Relaxed crystal structures

Li3PS4 (I-43m), relaxed in r2SCAN+rVV10:
{"group": "I-43m", "cell": {"a": 6.544}, "sites": [["Li", "6b", 0, 0.5, 0.5], ["P", "2a", 0, 0, 0], ["S", "8c", 0.1806, 0.1806, 0.1806]]}

Zn2AlPS2 (Imm2), relaxed in r2SCAN+rVV10:
{"group": "Imm2", "cell": {"a": 3.825, "b": 11.428, "c": 5.402}, "sites": [["Al", "2a", 0, 0, 0], ["Zn", "4d", 0, 0.338, -0.0032], ["P", "2b", 0, 0.5, 0.7419], ["S", "4d", 0, 0.1652, 0.7563]]}

Zn2AlPS2 (P3m1), relaxed in r2SCAN+rVV10:
{"group": "P3m1", "cell": {"a": 3.824, "c": 9.335}, "sites": [["Al", "1a", 0, 0, 0], ["S", "1a", 0, 0, 0.249], ["Zn", "1b", "1/3", "2/3", 0.3356], ["S", "1b", "1/3", "2/3", 0.5801], ["Zn", "1c", "2/3", "1/3", 0.6696], ["P", "1c", "2/3", "1/3", 0.9205]]}

Zn2GaPS2 (Imm2), relaxed in r2SCAN+rVV10:
{"group": "Imm2", "cell": {"a": 3.814, "b": 11.459, "c": 5.404}, "sites": [["Ga", "2a", 0, 0, 0], ["Zn", "4d", 0, 0.3368, -0.0087], ["P", "2b", 0, 0.5, 0.7399], ["S", "4d", 0, 0.1659, 0.7486]]}

KCdPS4 (I-4), relaxed in r2SCAN+rVV10:
{"group": "I-4", "cell": {"a": 6.525, "c": 7.962}, "sites": [["P", "2a", 0, 0, 0], ["K", "2b", 0, 0, 0.5], ["Cd", "2c", 0, 0.5, 0.25], ["S", "8g", 0.1907, 0.1766, 0.145]]}

CdZnP2S6 (R3), relaxed in r2SCAN+rVV10:
{"group": "R3", "cell": {"a": 6.078, "c": 19.472}, "sites": [["Cd", "3a", 0, 0, 0.168], ["Zn", "3a", 0, 0, 0.8327], ["P", "3a", 0, 0, 0.4435], ["P", "3a", 0, 0, 0.5574], ["S", "9b", 0.3527, 0.9983, 0.0827], ["S", "9b", 0.3574, 0.3566, 0.2514]]}
